Relaxed crystal structures

HfCoNi4 (F-43m), relaxed in r2SCAN:
{"group": "F-43m", "cell": {"a": 6.643}, "sites": [["Hf", "4a", 0, 0, 0], ["Co", "4c", 0.25, 0.25, 0.25], ["Ni", "16e", 0.624, 0.624, 0.624]]}

CoNi4Cu (Pmmm), relaxed in r2SCAN:
{"group": "Pmmm", "cell": {"a": 2.453, "b": 7.388, "c": 3.531}, "sites": [["Co", "1a", 0, 0, 0], ["Cu", "1h", 0.5, 0.5, 0.5], ["Ni", "2m", 0, 0.3304, 0], ["Ni", "2p", 0.5, 0.1639, 0.5]]}

FeCoNi4 (Pmmm), relaxed in r2SCAN:
{"group": "Pmmm", "cell": {"a": 2.469, "b": 7.453, "c": 3.5}, "sites": [["Co", "1a", 0, 0, 0], ["Fe", "1h", 0.5, 0.5, 0.5], ["Ni", "2m", 0, 0.3307, 0], ["Ni", "2p", 0.5, 0.1646, 0.5]]}

CoNi4Pt (Cmmm), relaxed in r2SCAN:
{"group": "Cmmm", "cell": {"a": 3.586, "b": 10.743, "c": 3.58}, "sites": [["Pt", "2a", 0, 0, 0], ["Co", "2c", 0.5, 0, 0.5], ["Ni", "4i", 0, 0.3288, 0], ["Ni", "4j", 0, 0.1698, 0.5]]}

Ni4PdPt (Amm2), relaxed in r2SCAN:
{"group": "Amm2", "cell": {"a": 3.607, "b": 3.687, "c": 11.029}, "sites": [["Ni", "2a", 0, 0, -0.0004], ["Pt", "2a", 0, 0, 0.3388], ["Pd", "2a", 0, 0, 0.6614], ["Ni", "2b", 0.5, 0, 0.1624], ["Ni", "2b", 0.5, 0, 0.5], ["Ni", "2b", 0.5, 0, 0.8393]]}

Ni4PtCu (Amm2), relaxed in r2SCAN:
{"group": "Amm2", "cell": {"a": 3.616, "b": 3.602, "c": 10.651}, "sites": [["Ni", "2a", 0, 0, -0.002], ["Pt", "2a", 0, 0, 0.33], ["Cu", "2a", 0, 0, 0.6573], ["Ni", "2b", 0.5, 0, 0.1577], ["Ni", "2b", 0.5, 0, 0.4991], ["Ni", "2b", 0.5, 0, 0.8291]]}

Ni4PdPt (P4/mmm), relaxed in r2SCAN:
{"group": "P4/mmm", "cell": {"a": 3.682, "c": 10.826}, "sites": [["Pd", "1a", 0, 0, 0], ["Pd", "1c", 0.5, 0.5, 0], ["Ni", "4i", 0, 0.5, 0.1727], ["Pt", "2g", 0, 0, 0.3353], ["Ni", "2h", 0.5, 0.5, 0.3348], ["Ni", "2e", 0, 0.5, 0.5]]}

Ni4PdPt (Pmm2), relaxed in r2SCAN:
{"group": "Pmm2", "cell": {"a": 3.611, "b": 3.682, "c": 11.034}, "sites": [["Ni", "1a", 0, 0, -0.0003], ["Ni", "1d", 0.5, 0.5, 0], ["Pt", "1b", 0, 0.5, 0.162], ["Ni", "1c", 0.5, 0, 0.1627], ["Ni", "1a", 0, 0, 0.3262], ["Ni", "1d", 0.5, 0.5, 0.3254], ["Pt", "1b", 0, 0.5, 0.4879], ["Ni", "1c", 0.5, 0, 0.4863], ["Pd", "1a", 0, 0, 0.664], ["Ni", "1d", 0.5, 0.5, 0.6618], ["Pd", "1b", 0, 0.5, 0.8384], ["Ni", "1c", 0.5, 0, 0.8397]]}
